Relaxed structures: P213 RhSi(100) on Cmcm MgTi2O5(001)

4 cells of RhSi(100) on 5 of MgTi2O5(001), with [001] along [010]; the film is strained by +3.7% and −0.3% in the plane and −1.0% along its normal. The learned potential PET-MAD placed the film on the substrate, for up to three pairs of terminations. DFT then relaxed up to 6 Å on each side of the interface, with the rest of the substrate held and the rest of the film rigid, and the same atoms of each slab alone.

The interface (20 Mg, 100 O, 40 Rh, 40 Si and 40 Ti atoms), relaxed in r2SCAN+rVV10:
240
Lattice="0 9.7051 0 -9.329 4.8526 0 0 0 44.8" pbc="T T F"
O -5.598 4.427 7.244
O -1.867 4.427 7.244
O -7.464 9.279 7.244
O -3.732 9.279 7.244
O -0.001 9.279 7.244
O -1.866 1.772 7.723
O -7.463 6.624 7.723
O -3.731 6.624 7.723
O 0 6.624 7.723
O -5.597 11.477 7.723
Ti -0.002 1.22 7.893
Ti -5.599 6.073 7.893
Ti -1.867 6.073 7.893
Ti -7.465 10.925 7.893
Ti -3.733 10.925 7.893
Ti -5.599 3.481 8.906
Ti -1.867 3.481 8.906
Ti -7.465 8.333 8.906
Ti -3.733 8.333 8.906
Ti -0.001 8.333 8.906
O -3.732 3.031 8.984
O 0 3.031 8.984
O -5.598 7.883 8.984
O -1.866 7.883 8.984
O -7.463 12.736 8.984
O -0.001 0.427 9.532
O -5.599 5.279 9.532
O -1.867 5.279 9.532
O -7.465 10.132 9.532
O -3.733 10.132 9.532
O -1.865 2.743 10.838
O -7.463 7.596 10.838
O -3.731 7.596 10.838
O 0 7.596 10.838
O -5.597 12.448 10.838
Mg 0 1.929 10.89
Mg -5.598 6.782 10.89
Mg -1.866 6.782 10.89
Mg -7.464 11.634 10.89
Mg -3.732 11.634 10.89
O 0 0.456 12.214
O -5.597 5.309 12.214
O -1.866 5.309 12.214
O -7.463 10.161 12.214
O -3.732 10.161 12.214
O -3.732 3.044 12.724
O 0 3.044 12.724
Ti -5.597 3.56 12.68
Ti -1.866 3.56 12.68
O -5.597 7.897 12.724
O -1.866 7.897 12.724
Ti -7.463 8.412 12.68
Ti -3.732 8.412 12.68
Ti 0 8.412 12.68
O -7.463 12.749 12.724
Ti 0 1.293 14.013
O -1.866 1.808 13.969
Ti -5.597 6.145 14.013
Ti -1.866 6.145 14.013
O -7.463 6.661 13.969
O -3.732 6.661 13.969
O 0 6.661 13.969
Ti -7.463 10.998 14.013
Ti -3.732 10.998 14.013
O -5.597 11.513 13.969
O -5.597 4.396 14.479
O -1.866 4.396 14.479
O -7.463 9.249 14.479
O -3.732 9.249 14.479
O 0 9.249 14.479
O -3.732 2.116 15.838
O 0 2.116 15.838
Mg -5.597 2.945 15.838
Mg -1.866 2.945 15.838
O -5.597 6.968 15.838
O -1.866 6.968 15.838
Mg -7.463 7.798 15.838
Mg -3.732 7.798 15.838
Mg 0 7.798 15.838
O -7.463 11.821 15.838
O -5.597 4.396 17.198
O -1.866 4.396 17.198
O -7.463 9.249 17.198
O -3.732 9.249 17.198
O 0 9.249 17.198
Ti 0 1.293 17.664
O -1.866 1.808 17.708
Ti -5.597 6.145 17.664
Ti -1.866 6.145 17.664
O -7.463 6.661 17.708
O -3.732 6.661 17.708
O 0 6.661 17.708
Ti -7.463 10.998 17.664
Ti -3.732 10.998 17.664
O -5.597 11.513 17.708
O -3.732 3.044 18.953
O 0 3.044 18.953
Ti -5.597 3.56 18.997
Ti -1.866 3.56 18.997
O -5.597 7.897 18.953
O -1.866 7.897 18.953
Ti -7.463 8.412 18.997
Ti -3.732 8.412 18.997
Ti 0 8.412 18.997
O -7.463 12.749 18.953
O 0 0.456 19.463
O -5.597 5.309 19.463
O -1.866 5.309 19.463
O -7.463 10.161 19.463
O -3.732 10.161 19.463
O -1.865 2.757 20.829
Mg -9.327 6.755 20.829
Mg -5.57 6.768 20.821
Mg -1.861 6.766 20.828
O -7.449 7.597 20.825
O -3.711 7.603 20.836
O -0.011 7.603 20.837
Mg -7.483 11.62 20.823
Mg -3.73 11.606 20.832
O -5.607 12.447 20.829
O -0.015 0.428 22.168
O -5.554 5.315 22.188
O -1.855 5.346 22.232
O -3.707 10.136 22.177
O -7.481 10.179 22.203
Ti -5.593 3.552 22.632
Ti -1.861 3.559 22.64
Ti -7.456 8.403 22.628
O -3.729 3.084 22.674
O -9.324 7.946 22.664
O -5.575 7.918 22.695
Ti -3.723 8.444 22.677
O -7.473 12.765 22.706
Ti -9.325 13.3 22.68
O -1.857 7.888 22.772
O -1.855 1.832 23.823
O -7.462 6.668 23.776
O -5.584 11.538 23.836
Ti -5.649 6.152 23.945
Ti -9.323 6.19 24.012
Ti -1.861 6.166 23.99
Ti -7.402 11.003 23.957
Ti -3.713 11.037 24.022
O -3.761 6.66 24.072
O -9.284 11.513 24.104
O -5.662 4.425 24.457
O -1.867 4.442 24.479
O -7.393 9.272 24.454
O -3.747 9.266 24.511
O -9.299 14.123 24.509
O -3.686 2.216 25.637
O -9.315 7.09 25.611
Mg -1.844 3.014 25.764
Mg -5.428 3.115 25.832
Mg -3.835 7.779 25.81
Mg -9.24 12.649 25.828
O -5.879 6.89 25.871
Mg -7.597 7.993 25.854
O -7.163 11.7 25.946
O -1.885 6.966 25.956
Si -1.786 6.231 27.534
Si -6.222 6.327 27.525
Si -6.627 11.081 27.517
Rh -8.776 5.58 27.715
Rh -4.203 10.474 27.7
Rh -4.076 5.434 27.839
Rh -8.918 10.275 27.824
Si -1.715 1.445 27.962
Si -4.22 3.087 28.49
Rh -1.836 3.843 28.494
Rh -6.436 4.022 28.503
Si -8.833 7.942 28.503
Si -4.166 8.01 28.518
Rh -6.489 8.792 28.455
Si -8.814 12.876 28.513
Rh -1.806 8.852 28.571
Rh -2.646 6.439 29.924
Rh -7.327 6.451 29.923
Si -5.07 10.38 29.904
Rh -7.358 11.303 29.885
Si -0.322 0.639 29.963
Rh -2.729 1.595 30.033
Si -5.051 5.538 29.965
Si -0.408 5.511 29.981
Rh -5.079 3.043 30.845
Rh -0.378 3.046 30.84
Si -7.359 3.968 30.764
Si -2.704 3.967 30.791
Rh -5.051 7.91 30.826
Rh -0.371 7.905 30.844
Si -7.355 8.824 30.754
Si -2.706 8.799 30.799
Rh -8.81 5.474 32.216
Rh -4.148 5.47 32.201
Si -6.486 6.377 32.241
Si -1.816 6.377 32.247
Rh -8.807 10.315 32.203
Rh -4.177 10.305 32.212
Si -6.493 11.221 32.234
Si -1.812 1.519 32.273
Si -4.146 3.091 33.083
Rh -6.491 4.016 33.131
Rh -1.827 4.016 33.131
Si -8.811 7.943 33.083
Si -4.146 7.943 33.083
Rh -6.491 8.869 33.131
Rh -1.827 8.869 33.131
Si -8.811 12.796 33.083
Si -0.38 0.664 34.545
Rh -2.711 1.568 34.481
Si -5.044 5.517 34.545
Si -0.38 5.517 34.545
Rh -7.375 6.421 34.481
Rh -2.711 6.421 34.481
Si -5.044 10.37 34.545
Rh -7.375 11.273 34.481
Rh -5.022 3.033 35.335
Rh -0.357 3.033 35.335
Rh -5.022 7.886 35.335
Rh -0.357 7.886 35.335
Si -7.393 3.94 35.384
Si -2.729 3.94 35.384
Si -7.393 8.793 35.384
Si -2.729 8.793 35.384
Rh -8.845 5.507 36.778
Rh -4.18 5.507 36.778
Rh -8.845 10.36 36.778
Rh -4.18 10.36 36.778
Si -1.867 1.492 36.95
Si -6.531 6.345 36.95
Si -1.867 6.345 36.95
Si -6.531 11.198 36.95
Rh -6.493 3.888 37.55
Rh -1.828 3.888 37.55
Rh -6.493 8.741 37.55
Rh -1.828 8.741 37.55
Si -4.099 3.079 37.556
Si -8.763 7.931 37.556
Si -4.099 7.931 37.556
Si -8.763 12.784 37.556

The strained slab of P213 RhSi(100) alone (40 Rh and 40 Si atoms), relaxed in r2SCAN+rVV10:
80
Lattice="0 9.7051 0 -9.329 4.8526 0 0 0 23.04" pbc="T T F"
Rh -8.779 5.607 6.624
Rh -4.115 5.607 6.624
Rh -8.779 10.46 6.624
Rh -4.115 10.46 6.623
Si -1.703 1.544 6.651
Si -6.367 6.397 6.651
Si -1.703 6.397 6.651
Si -6.367 11.25 6.651
Si -4.146 3.172 7.23
Si -8.811 8.025 7.23
Si -4.146 8.025 7.23
Si -8.811 12.878 7.23
Rh -6.456 3.996 7.388
Rh -1.791 3.996 7.387
Rh -6.456 8.849 7.388
Rh -1.791 8.849 7.387
Si -0.346 0.699 8.81
Rh -2.657 1.628 8.832
Si -5.011 5.552 8.81
Si -0.346 5.552 8.81
Rh -7.322 6.481 8.832
Rh -2.657 6.481 8.832
Si -5.011 10.404 8.81
Rh -7.322 11.334 8.832
Si -7.33 3.994 9.636
Si -2.666 3.994 9.636
Si -7.33 8.846 9.636
Si -2.666 8.846 9.636
Rh -5.002 3.084 9.683
Rh -0.337 3.084 9.683
Rh -5.002 7.937 9.683
Rh -0.337 7.937 9.683
Si -1.776 1.56 11.11
Rh -8.789 5.497 11.071
Rh -4.124 5.497 11.071
Si -6.441 6.413 11.11
Si -1.776 6.413 11.11
Rh -8.789 10.349 11.071
Rh -4.124 10.349 11.071
Si -6.441 11.266 11.11
Si -4.111 3.124 11.936
Si -8.776 7.976 11.936
Si -4.111 7.976 11.936
Si -8.776 12.829 11.936
Rh -6.456 4.05 11.984
Rh -1.792 4.05 11.984
Rh -6.456 8.902 11.984
Rh -1.792 8.902 11.984
Rh -2.675 1.601 13.335
Rh -7.34 6.454 13.335
Rh -2.675 6.454 13.335
Rh -7.34 11.307 13.335
Si -0.344 0.698 13.398
Si -5.009 5.551 13.398
Si -0.344 5.551 13.398
Si -5.009 10.403 13.398
Rh -4.987 3.066 14.188
Rh -0.322 3.066 14.188
Si -7.358 3.973 14.237
Si -2.694 3.973 14.237
Rh -4.987 7.919 14.188
Rh -0.322 7.919 14.188
Si -7.358 8.826 14.237
Si -2.694 8.826 14.237
Rh -8.81 5.541 15.631
Rh -4.145 5.541 15.631
Rh -8.81 10.393 15.631
Rh -4.145 10.393 15.631
Si -1.832 1.526 15.803
Si -6.496 6.378 15.803
Si -1.832 6.378 15.803
Si -6.496 11.231 15.803
Si -4.064 3.112 16.409
Rh -6.458 3.921 16.403
Rh -1.793 3.921 16.403
Si -8.728 7.965 16.409
Si -4.064 7.965 16.409
Rh -6.458 8.774 16.403
Rh -1.793 8.774 16.403
Si -8.728 12.817 16.409

The interface (20 Mg, 100 O, 40 Rh, 40 Si and 40 Ti atoms), relaxed in r2SCAN+rVV10:
240
Lattice="0 9.7051 0 -9.329 4.8526 0 0 0 43.2" pbc="T T F"
O -1.865 2.626 6.581
O -7.462 7.479 6.581
O -3.73 7.479 6.581
O -9.328 12.331 6.581
O -5.596 12.331 6.581
Mg -3.732 2.023 6.705
Mg 0 2.023 6.705
Mg -5.598 6.875 6.705
Mg -1.866 6.875 6.705
Mg -7.464 11.728 6.705
O -0.001 0.435 7.797
O -5.599 5.288 7.797
O -1.867 5.288 7.797
O -7.465 10.14 7.797
O -3.733 10.14 7.797
Ti -5.598 3.538 8.275
Ti -1.867 3.538 8.275
Ti -7.464 8.39 8.275
Ti -3.733 8.39 8.275
Ti -0.001 8.39 8.275
O -3.733 3.073 8.431
O -0.002 3.073 8.431
O -5.599 7.925 8.431
O -1.867 7.925 8.431
O -7.465 12.778 8.431
O -1.866 1.778 9.608
O -7.464 6.631 9.608
O -3.732 6.631 9.608
O -0.001 6.631 9.608
O -5.598 11.483 9.608
Ti -9.327 6.115 9.675
Ti -5.595 6.115 9.675
Ti -1.863 6.115 9.675
Ti -7.461 10.968 9.675
Ti -3.729 10.968 9.675
O -5.597 4.399 10.119
O -1.865 4.399 10.119
O -7.463 9.252 10.119
O -3.731 9.252 10.119
O 0.001 9.252 10.119
O -3.732 2.116 11.479
O 0 2.116 11.479
Mg -5.597 2.945 11.479
Mg -1.866 2.945 11.479
O -5.597 6.968 11.479
O -1.866 6.968 11.479
Mg -7.463 7.798 11.479
Mg -3.732 7.798 11.479
Mg 0 7.798 11.479
O -7.463 11.821 11.479
O -5.597 4.396 12.839
O -1.866 4.396 12.839
O -7.463 9.249 12.839
O -3.732 9.249 12.839
O 0 9.249 12.839
Ti 0 1.293 13.305
O -1.866 1.808 13.349
Ti -5.597 6.145 13.305
Ti -1.866 6.145 13.305
O -7.463 6.661 13.349
O -3.732 6.661 13.349
O 0 6.661 13.349
Ti -7.463 10.998 13.305
Ti -3.732 10.998 13.305
O -5.597 11.513 13.349
O -3.732 3.044 14.594
O 0 3.044 14.594
Ti -5.597 3.56 14.638
Ti -1.866 3.56 14.638
O -5.597 7.897 14.594
O -1.866 7.897 14.594
Ti -7.463 8.412 14.638
Ti -3.732 8.412 14.638
Ti 0 8.412 14.638
O -7.463 12.749 14.594
O 0 0.456 15.104
O -5.597 5.309 15.104
O -1.866 5.309 15.104
O -7.463 10.161 15.104
O -3.732 10.161 15.104
Mg 0 1.907 16.464
O -1.866 2.737 16.464
Mg -5.597 6.76 16.464
Mg -1.866 6.76 16.464
O -7.463 7.589 16.464
O -3.732 7.589 16.464
O 0 7.589 16.464
Mg -7.463 11.612 16.464
Mg -3.732 11.613 16.464
O -5.597 12.442 16.464
O 0 0.456 17.824
O -5.597 5.309 17.824
O -1.866 5.309 17.824
O -7.463 10.161 17.824
O -3.732 10.161 17.824
O -3.732 3.044 18.334
O 0 3.044 18.334
Ti -5.597 3.56 18.29
Ti -1.866 3.56 18.29
O -5.597 7.897 18.334
O -1.866 7.897 18.334
Ti -7.463 8.412 18.29
Ti -3.732 8.412 18.29
Ti 0 8.412 18.29
O -7.463 12.749 18.334
Ti 0 1.293 19.622
O -1.866 1.808 19.578
Ti -5.597 6.145 19.622
Ti -1.866 6.145 19.622
O -7.463 6.661 19.578
O -3.732 6.661 19.578
O 0 6.661 19.578
Ti -7.463 10.998 19.622
Ti -3.732 10.998 19.622
O -5.597 11.513 19.578
O -5.597 4.396 20.088
O -1.866 4.396 20.088
O -7.463 9.249 20.088
O -3.732 9.249 20.088
O 0 9.249 20.088
O -0.007 2.116 21.416
Mg -7.486 7.802 21.444
O -7.434 11.806 21.45
Mg -9.325 12.6 21.396
O -3.725 2.083 21.48
Mg -5.572 2.974 21.481
Mg -1.863 2.954 21.452
O -5.612 6.946 21.494
O -1.893 6.958 21.458
Mg -3.753 7.835 21.489
O -9.317 14.051 22.71
O -5.467 4.411 22.933
O -1.889 4.366 22.866
O -7.481 9.2 22.852
O -3.875 9.236 22.94
Ti -0.019 1.247 23.227
Ti -1.877 6.124 23.248
Ti -7.454 10.955 23.236
O -1.843 1.813 23.274
Ti -5.629 6.209 23.3
O -7.514 6.654 23.29
Ti -3.714 11.013 23.301
O -9.327 11.4 23.268
O -5.587 11.479 23.336
O -3.744 6.62 23.355
O -1.839 7.817 24.424
Ti -0.004 8.331 24.448
O -7.483 12.681 24.379
O -3.755 2.963 24.496
O -0.021 3.051 24.544
O -5.6 7.791 24.515
Ti -1.905 3.427 24.617
Ti -5.699 3.459 24.579
Ti -7.47 8.26 24.624
Ti -3.65 8.275 24.66
O -0.068 0.366 24.928
O -1.978 5.293 25.119
O -7.249 10.116 25.076
O -3.171 10.125 25.127
O -6.214 5.254 25.169
Rh -0.041 1.53 26.705
Si -6.988 5.645 26.684
Si -2.487 5.723 26.696
Si -2.584 10.524 26.723
Si -7.187 10.662 26.685
Rh -4.629 6.724 26.788
Rh -4.818 11.538 26.822
Rh -0.104 6.636 26.902
Rh -2.366 3.227 27.524
Si -0.011 4.124 27.53
Si -4.608 4.198 27.477
Si -4.73 9.04 27.512
Rh -7.168 7.993 27.56
Rh -2.401 8.175 27.647
Si -0.033 8.963 27.565
Rh -7.08 12.999 27.622
Rh -6.205 10.48 28.938
Rh -1.531 0.82 29.007
Rh -1.554 5.617 28.969
Rh -6.126 5.659 28.962
Si -8.53 6.548 28.975
Si -3.825 6.614 29.004
Si -8.497 11.426 29.032
Si -3.844 11.456 29.008
Si -6.174 3.315 29.839
Si -1.511 3.266 29.826
Si -6.193 8.122 29.818
Rh -3.804 4.193 29.892
Si -1.517 8.163 29.864
Rh -8.486 9.068 29.906
Rh -3.856 9.088 29.913
Rh -8.499 13.929 29.909
Rh -0.061 1.79 31.263
Si -7.047 5.732 31.285
Si -2.4 5.718 31.3
Rh -4.729 6.634 31.262
Rh -0.081 6.632 31.256
Si -7.057 10.575 31.291
Si -2.396 10.586 31.3
Rh -4.752 11.498 31.252
Si -4.741 4.151 32.138
Si -0.077 4.151 32.138
Si -4.741 9.003 32.138
Si -0.077 9.003 32.138
Rh -2.396 3.225 32.186
Rh -7.061 8.078 32.186
Rh -2.396 8.078 32.186
Rh -7.061 12.93 32.186
Rh -1.513 0.821 33.537
Rh -6.177 5.673 33.537
Rh -1.513 5.673 33.537
Rh -6.177 10.526 33.537
Si -8.508 6.577 33.6
Si -3.844 6.577 33.6
Si -8.508 11.43 33.6
Si -3.844 11.429 33.6
Si -6.159 3.301 34.439
Si -1.494 3.301 34.439
Rh -3.866 4.208 34.391
Si -6.159 8.154 34.439
Si -1.494 8.154 34.439
Rh -8.53 9.061 34.391
Rh -3.866 9.061 34.391
Rh -8.53 13.914 34.391
Rh -0.043 1.734 35.833
Rh -4.707 6.587 35.833
Rh -0.043 6.587 35.833
Rh -4.707 11.439 35.833
Si -7.021 5.749 36.006
Si -2.356 5.749 36.006
Si -7.021 10.602 36.006
Si -2.356 10.602 36.006
Rh -2.395 3.353 36.605
Si -4.789 4.163 36.611
Si -0.124 4.163 36.611
Rh -7.059 8.206 36.605
Rh -2.395 8.206 36.605
Si -4.789 9.015 36.611
Si -0.124 9.015 36.611
Rh -7.059 13.058 36.605
